Relaxed structures: I-42m Zr3GeO8(001) on Pnma LaBO3(101)

2 cells of Zr3GeO8(001) on 1 of LaBO3(101), with [010] along [010]; the film is strained by +2.0% and +0.6% in the plane and −0.6% along its normal. The learned potential PET-MAD placed the film on the substrate, for up to three pairs of terminations. DFT then relaxed up to 6 Å on each side of the interface, with the rest of the substrate held and the rest of the film rigid, and the same atoms of each slab alone.

The interface (16 B, 8 Ge, 16 La, 112 O and 24 Zr atoms), relaxed in r2SCAN+rVV10:
176
Lattice="5.1083 0 0 0 10.0764 0 0 0 53.76" pbc="T T F"
O 2.606 9.908 7.201
O 5.049 9.9 7.196
B 3.83 0.333 7.54
La 1.274 1.937 7.665
O 0.097 4.09 8.002
O 2.449 4.072 8.028
O 3.836 1.513 8.293
B 1.275 4.732 8.261
La 1.276 8.255 8.315
O 1.282 5.943 8.934
O 3.832 7.54 8.869
La 3.829 5.213 9.691
B 3.832 8.566 9.769
O 1.279 1.774 9.952
O 2.65 9.143 10.178
O 5.015 9.141 10.177
B 1.279 2.987 10.625
La 3.833 1.369 10.716
O 0.093 3.537 11.018
O 2.465 3.531 11.031
O 2.644 6.494 11.847
O 5.018 6.494 11.846
La 1.278 8.622 12.204
B 3.831 7.037 12.275
O 0.091 0.855 12.69
O 2.463 0.855 12.69
La 1.277 4.754 12.989
O 3.831 8.205 12.994
B 1.277 1.437 13.072
O 3.831 4.145 13.684
O 1.277 2.506 13.93
B 3.831 5.214 14.541
La 3.831 1.897 14.624
O 1.277 8.523 14.62
O 2.645 5.797 14.924
O 5.018 5.797 14.924
B 1.277 9.69 15.338
La 3.831 8.074 15.427
O 0.091 0.17 15.759
O 2.463 0.17 15.759
O 2.645 3.136 16.6
O 5.018 3.136 16.6
La 1.277 5.308 16.932
B 3.831 3.692 17.021
O 0.091 7.585 17.435
O 2.463 7.585 17.435
La 1.277 1.408 17.735
O 3.831 4.859 17.739
B 1.277 8.168 17.818
O 3.831 0.799 18.429
O 1.277 9.237 18.675
B 3.831 1.868 19.287
O 1.277 5.177 19.365
La 3.831 8.628 19.37
O 2.645 2.451 19.669
O 5.018 2.451 19.669
B 1.28 6.336 20.081
La 3.859 4.732 20.201
O 0.094 6.902 20.472
O 2.467 6.866 20.53
O 2.611 9.899 21.195
O 4.984 9.858 21.388
B 3.773 0.36 21.681
La 1.262 2.002 21.701
O 0.231 4.344 22.223
O 3.748 1.555 22.364
O 2.607 4.231 22.352
La 1.295 8.1 22.459
B 1.427 4.825 22.715
O 3.977 7.353 23.153
O 1.417 5.845 23.642
B 3.917 8.531 23.866
O 2.734 9.21 23.926
O 1.009 2.149 24.187
La 4.053 5.321 24.221
O 5.05 9.092 24.375
La 3.826 1.048 24.733
B 1.19 2.826 25.364
O 0.344 3.892 25.732
O 2.331 2.443 26.111
O 2.977 4.957 26.48
O 5.091 6.861 26.457
O 2.918 9.676 26.63
O 4.999 1.593 26.773
Zr 1.357 5.738 27.436
Zr 3.951 3.376 27.451
Zr 4.054 8.272 27.55
Zr 1.562 0.797 27.644
O 2.463 7.247 28.309
O 0.517 4.162 28.41
O 0.545 9.214 28.371
O 2.69 2.195 28.603
O 3.026 4.636 29.142
O 0.028 6.784 29.154
O 3.027 9.659 29.242
O 0.252 1.661 29.333
Ge 4.12 0.676 30.14
Zr 1.56 3.191 30.131
Ge 4.088 5.695 30.102
Zr 1.53 8.222 30.087
O 0.068 4.626 31.021
O 2.995 6.785 30.986
O 0.063 9.624 31.045
O 3.066 1.746 31.097
O 0.591 2.231 31.815
O 2.563 4.198 31.756
O 0.537 7.214 31.752
O 2.525 9.187 31.781
Zr 1.554 0.668 32.714
Zr 4.109 3.188 32.706
Zr 1.554 5.707 32.714
Zr 4.109 8.226 32.706
O 3.112 1.65 33.652
O 5.106 4.726 33.652
O 3.112 6.688 33.652
O 5.106 9.764 33.652
O 0.471 2.12 34.374
O 2.638 4.256 34.375
O 0.471 7.158 34.374
O 2.638 9.294 34.375
Zr 4.109 0.667 35.307
Ge 1.555 3.187 35.308
Zr 4.109 5.706 35.307
Ge 1.555 8.225 35.308
O 2.639 2.12 36.242
O 0.466 4.249 36.242
O 2.639 7.158 36.242
O 0.466 9.288 36.242
O 5.104 1.644 36.965
O 3.108 4.723 36.961
O 5.104 6.682 36.965
O 3.108 9.761 36.961
Zr 1.555 0.669 37.9
Zr 4.109 3.188 37.908
Zr 1.555 5.707 37.9
Zr 4.109 8.226 37.908
O 2.552 2.207 38.846
O 0.558 4.169 38.846
O 2.552 7.245 38.846
O 0.558 9.207 38.846
O 0.084 1.737 39.569
O 3.025 4.639 39.568
O 0.084 6.775 39.569
O 3.025 9.677 39.568
Ge 4.109 0.668 40.501
Zr 1.555 3.186 40.501
Ge 4.109 5.706 40.501
Zr 1.555 8.225 40.501
O 3.02 1.73 41.435
O 0.085 4.639 41.435
O 3.02 6.769 41.435
O 0.085 9.677 41.435
O 0.569 2.209 42.193
O 2.539 4.162 42.194
O 0.569 7.247 42.193
O 2.539 9.201 42.194
Zr 1.557 0.669 43.131
Zr 4.111 3.19 43.093
Zr 1.557 5.707 43.131
Zr 4.111 8.229 43.093
O 3.134 1.647 43.986
O 5.083 4.737 43.986
O 3.134 6.685 43.986
O 5.083 9.775 43.986
O 0.466 2.089 44.926
O 2.64 4.299 44.928
O 0.466 7.127 44.926
O 2.64 9.338 44.928
Zr 4.108 0.673 45.638
Zr 4.108 5.711 45.638
Ge 1.554 3.192 45.874
Ge 1.554 8.231 45.874
O 2.745 2.034 46.563
O 0.361 4.354 46.559
O 2.745 7.072 46.563
O 0.361 9.392 46.559

The strained slab of I-42m Zr3GeO8(001) alone (8 Ge, 64 O and 24 Zr atoms), relaxed in r2SCAN+rVV10:
96
Lattice="5.1083 0 0 0 10.0764 0 0 0 33.6" pbc="T T F"
O 0.173 1.846 6.821
O 2.918 4.544 6.821
O 0.173 6.884 6.821
O 2.918 9.582 6.821
Zr 1.544 0.676 7.738
Zr 1.544 5.714 7.738
Zr 4.099 3.195 7.763
Zr 4.099 8.234 7.763
O 2.558 2.186 8.62
O 0.535 4.2 8.62
O 2.558 7.223 8.62
O 0.535 9.239 8.62
O 0.075 1.762 9.457
O 3.02 4.621 9.458
O 0.075 6.801 9.457
O 3.021 9.659 9.458
Zr 1.547 3.191 10.331
Zr 1.547 8.23 10.331
Ge 4.102 0.672 10.355
Ge 4.102 5.71 10.355
O 3.011 1.756 11.257
O 0.084 4.627 11.258
O 3.011 6.794 11.257
O 0.085 9.665 11.258
O 0.554 2.207 12.006
O 2.541 4.174 12.006
O 0.554 7.246 12.006
O 2.541 9.212 12.006
Zr 1.546 0.67 12.941
Zr 4.101 3.19 12.933
Zr 1.546 5.708 12.941
Zr 4.101 8.228 12.933
O 3.104 1.652 13.878
O 5.098 4.728 13.879
O 3.104 6.69 13.878
O 5.098 9.766 13.879
O 0.463 2.122 14.601
O 2.63 4.258 14.601
O 0.463 7.16 14.601
O 2.63 9.296 14.601
Zr 4.101 0.669 15.533
Ge 1.547 3.189 15.534
Zr 4.101 5.707 15.533
Ge 1.547 8.227 15.534
O 2.631 2.121 16.468
O 0.458 4.251 16.468
O 2.631 7.16 16.468
O 0.458 9.289 16.468
O 5.095 1.646 17.191
O 3.1 4.725 17.187
O 5.095 6.684 17.191
O 3.1 9.763 17.187
Zr 1.547 0.671 18.127
Zr 4.101 3.189 18.134
Zr 1.547 5.709 18.127
Zr 4.101 8.227 18.134
O 2.544 2.209 19.073
O 0.55 4.171 19.072
O 2.544 7.247 19.073
O 0.55 9.209 19.072
O 0.075 1.739 19.795
O 3.017 4.641 19.794
O 0.075 6.777 19.795
O 3.017 9.679 19.794
Ge 4.101 0.669 20.728
Zr 1.547 3.188 20.727
Ge 4.101 5.708 20.728
Zr 1.547 8.226 20.727
O 3.012 1.732 21.662
O 0.076 4.641 21.662
O 3.012 6.77 21.662
O 0.076 9.679 21.662
O 0.561 2.211 22.419
O 2.53 4.164 22.421
O 0.561 7.249 22.419
O 2.53 9.202 22.421
Zr 4.103 3.192 23.32
Zr 4.103 8.23 23.32
Zr 1.549 0.671 23.357
Zr 1.549 5.709 23.357
O 3.126 1.648 24.213
O 5.075 4.738 24.213
O 3.126 6.687 24.213
O 5.075 9.776 24.213
O 0.458 2.091 25.153
O 2.632 4.301 25.154
O 0.458 7.129 25.153
O 2.632 9.339 25.154
Zr 4.1 0.674 25.864
Zr 4.1 5.713 25.864
Ge 1.546 3.194 26.101
Ge 1.546 8.232 26.101
O 2.737 2.036 26.789
O 0.353 4.356 26.786
O 2.737 7.074 26.789
O 0.353 9.394 26.786

The interface (16 B, 8 Ge, 16 La, 112 O and 24 Zr atoms), relaxed in r2SCAN+rVV10:
176
Lattice="5.1083 0 0 0 10.0764 0 0 0 53.76" pbc="T T F"
O 2.606 9.908 7.263
O 5.049 9.9 7.258
B 3.83 0.333 7.602
La 1.274 1.937 7.727
O 0.097 4.09 8.064
O 2.449 4.072 8.091
B 1.275 4.732 8.323
O 3.836 1.513 8.355
La 1.276 8.255 8.377
O 3.832 7.54 8.931
O 1.282 5.943 8.995
La 3.829 5.213 9.753
B 3.832 8.566 9.831
O 1.279 1.774 10.014
O 2.65 9.143 10.24
O 5.015 9.141 10.239
B 1.279 2.987 10.688
La 3.833 1.369 10.778
O 0.093 3.537 11.081
O 2.465 3.531 11.093
O 2.644 6.494 11.909
O 5.018 6.494 11.908
B 3.831 7.037 12.337
La 1.278 8.622 12.266
O 0.091 0.855 12.752
O 2.463 0.855 12.752
B 1.277 1.437 13.134
La 1.277 4.754 13.052
O 3.831 8.205 13.056
O 3.831 4.145 13.746
O 1.277 2.506 13.992
B 3.831 5.214 14.603
La 3.831 1.897 14.686
O 1.277 8.523 14.682
O 2.645 5.797 14.986
O 5.018 5.797 14.986
B 1.277 9.69 15.4
La 3.831 8.074 15.489
O 0.091 0.17 15.821
O 2.463 0.17 15.821
O 2.645 3.136 16.662
O 5.018 3.136 16.662
La 1.277 5.308 16.994
B 3.831 3.692 17.083
O 0.091 7.585 17.497
O 2.463 7.585 17.497
La 1.277 1.408 17.797
O 3.831 4.859 17.801
B 1.277 8.168 17.88
O 3.831 0.799 18.491
O 1.277 9.237 18.738
B 3.831 1.868 19.349
O 1.277 5.177 19.427
La 3.831 8.628 19.432
O 2.645 2.451 19.731
O 5.018 2.451 19.731
B 1.286 6.327 20.158
La 3.813 4.7 20.258
O 0.105 6.871 20.622
O 2.474 6.89 20.557
O 5.021 9.877 21.219
O 2.665 9.818 21.585
B 3.888 0.341 21.76
La 1.287 2.008 21.792
O 2.353 4.315 22.27
O 3.925 1.575 22.367
O 5.084 4.234 22.363
La 1.236 8.091 22.512
B 1.159 4.826 22.726
O 3.626 7.522 23.421
O 1.154 5.888 23.597
O 4.987 9.376 23.935
O 1.435 2.073 24.2
B 3.892 8.608 24.223
La 3.675 5.34 24.256
La 3.879 1.278 24.731
O 3.034 9.037 25.21
B 1.422 2.732 25.486
O 2.422 3.834 25.611
O 0.011 2.918 25.921
O 2.095 1.779 26.519
O 4.747 5.371 26.462
O 2.267 6.997 26.471
O 4.826 10.057 26.609
Ge 1.024 6.092 27.307
Zr 3.688 3.62 27.401
Zr 3.48 8.527 27.357
Ge 0.897 0.897 27.499
O 1.991 4.867 28.204
O 0.015 7.298 28.216
O 2.022 9.812 28.214
O 5.088 2.111 28.422
O 2.648 2.542 29.035
O 4.592 4.588 29.046
O 2.62 7.543 29.072
O 4.563 9.612 29.118
Zr 1.126 3.604 29.922
Zr 1.075 8.641 29.938
Zr 3.72 1.122 30.075
Zr 3.682 6.136 30.053
O 2.104 0.084 30.886
O 2.119 5.106 30.906
O 0.156 7.089 30.918
O 0.168 2.092 30.974
O 2.654 2.49 31.668
O 4.758 4.688 31.666
O 2.65 7.519 31.679
O 4.773 9.717 31.683
Zr 1.155 1.064 32.591
Ge 3.71 3.584 32.591
Zr 1.155 6.102 32.591
Ge 3.71 8.622 32.591
O 4.793 2.516 33.525
O 2.621 4.646 33.526
O 4.793 7.555 33.525
O 2.621 9.684 33.526
O 0.155 0.082 34.245
O 2.15 2.041 34.249
O 0.155 5.12 34.245
O 2.15 7.079 34.249
Zr 3.71 1.066 35.184
Zr 1.155 3.584 35.192
Zr 3.71 6.104 35.184
Zr 1.155 8.623 35.192
O 4.707 2.604 36.13
O 2.713 4.566 36.13
O 4.707 7.642 36.13
O 2.713 9.604 36.13
O 2.238 2.134 36.852
O 0.072 5.036 36.852
O 2.238 7.172 36.852
O 0.072 10.074 36.852
Ge 1.155 1.065 37.785
Zr 3.71 3.583 37.784
Ge 1.155 6.103 37.785
Zr 3.71 8.621 37.784
O 0.067 2.127 38.719
O 2.239 5.035 38.719
O 0.067 7.165 38.719
O 2.239 10.074 38.719
O 2.709 2.601 39.438
O 4.704 4.56 39.443
O 2.709 7.639 39.438
O 4.704 9.598 39.443
Zr 3.709 1.065 40.386
Zr 1.156 3.585 40.378
Zr 3.709 6.103 40.386
Zr 1.156 8.623 40.378
O 2.152 0.085 41.324
O 0.158 2.047 41.323
O 2.152 5.123 41.324
O 0.158 7.085 41.323
O 2.618 2.501 42.063
O 4.805 4.667 42.064
O 2.618 7.539 42.063
O 4.805 9.705 42.064
Zr 1.157 1.063 42.994
Ge 3.71 3.583 42.968
Zr 1.157 6.102 42.994
Ge 3.71 8.622 42.968
O 4.792 2.497 43.868
O 2.63 4.672 43.87
O 4.792 7.535 43.868
O 2.63 9.71 43.87
O 0.144 0.055 44.702
O 2.172 2.072 44.701
O 0.144 5.093 44.702
O 2.172 7.11 44.701
Zr 3.713 1.064 45.562
Zr 1.158 3.582 45.584
Zr 3.713 6.103 45.562
Zr 1.158 8.621 45.584
O 4.902 2.405 46.515
O 2.519 4.763 46.513
O 4.902 7.443 46.515
O 2.519 9.801 46.513

The strained slab of I-42m Zr3GeO8(001) alone (8 Ge, 64 O and 24 Zr atoms), relaxed in r2SCAN+rVV10:
96
Lattice="5.1083 0 0 0 10.0764 0 0 0 33.6" pbc="T T F"
O 2.076 2.125 6.828
O 4.785 4.853 6.812
O 2.076 7.163 6.827
O 4.785 9.89 6.811
Ge 0.88 0.968 7.486
Ge 0.881 6.007 7.486
Zr 3.449 3.498 7.741
Zr 3.45 8.537 7.741
O 1.933 4.861 8.415
O 1.933 9.899 8.415
O 4.907 2.056 8.457
O 4.908 7.095 8.457
O 2.531 2.545 9.406
O 4.447 4.493 9.415
O 2.531 7.583 9.406
O 4.446 9.531 9.415
Zr 1.025 3.669 10.222
Zr 1.025 8.707 10.222
Zr 3.667 1.129 10.317
Zr 3.667 6.168 10.317
O 2.102 0.073 11.175
O 0.158 2.064 11.177
O 2.102 5.111 11.175
O 0.158 7.103 11.177
O 2.671 2.459 11.983
O 4.778 4.683 11.959
O 2.671 7.497 11.983
O 4.778 9.721 11.959
Zr 1.162 1.068 12.872
Ge 3.716 3.587 12.872
Zr 1.162 6.106 12.872
Ge 3.716 8.626 12.872
O 4.8 2.52 13.806
O 2.627 4.65 13.806
O 4.8 7.559 13.806
O 2.627 9.688 13.806
O 0.161 0.085 14.525
O 2.156 2.045 14.53
O 0.161 5.124 14.525
O 2.156 7.083 14.53
Zr 3.716 1.07 15.465
Zr 1.161 3.588 15.473
Zr 3.716 6.108 15.465
Zr 1.161 8.626 15.473
O 4.713 2.607 16.411
O 2.719 4.57 16.41
O 4.713 7.646 16.411
O 2.719 9.608 16.41
O 0.078 0.002 17.133
O 2.244 2.138 17.133
O 0.078 5.04 17.133
O 2.244 7.176 17.133
Ge 1.162 1.068 18.066
Zr 3.716 3.587 18.065
Ge 1.162 6.107 18.066
Zr 3.716 8.625 18.065
O 2.245 0.001 19
O 0.073 2.131 19
O 2.245 5.039 19
O 0.073 7.169 19
O 2.715 2.605 19.719
O 4.71 4.564 19.723
O 2.715 7.643 19.719
O 4.71 9.602 19.723
Zr 3.715 1.069 20.667
Zr 1.162 3.589 20.659
Zr 3.715 6.107 20.667
Zr 1.162 8.627 20.659
O 2.159 0.088 21.605
O 0.165 2.05 21.604
O 2.159 5.127 21.605
O 0.165 7.089 21.604
O 2.624 2.505 22.344
O 4.811 4.67 22.345
O 2.624 7.543 22.344
O 4.811 9.709 22.345
Ge 3.716 3.587 23.248
Ge 3.716 8.626 23.248
Zr 1.163 1.067 23.275
Zr 1.163 6.106 23.275
O 4.798 2.501 24.149
O 4.798 7.539 24.149
O 2.636 4.676 24.151
O 2.636 9.714 24.151
O 0.151 0.059 24.983
O 2.179 2.076 24.982
O 0.151 5.097 24.983
O 2.179 7.114 24.982
Zr 3.719 1.068 25.843
Zr 3.719 6.106 25.843
Zr 1.164 3.586 25.865
Zr 1.164 8.624 25.865
O 4.909 2.409 26.796
O 2.525 4.767 26.794
O 4.909 7.447 26.796
O 2.525 9.805 26.794
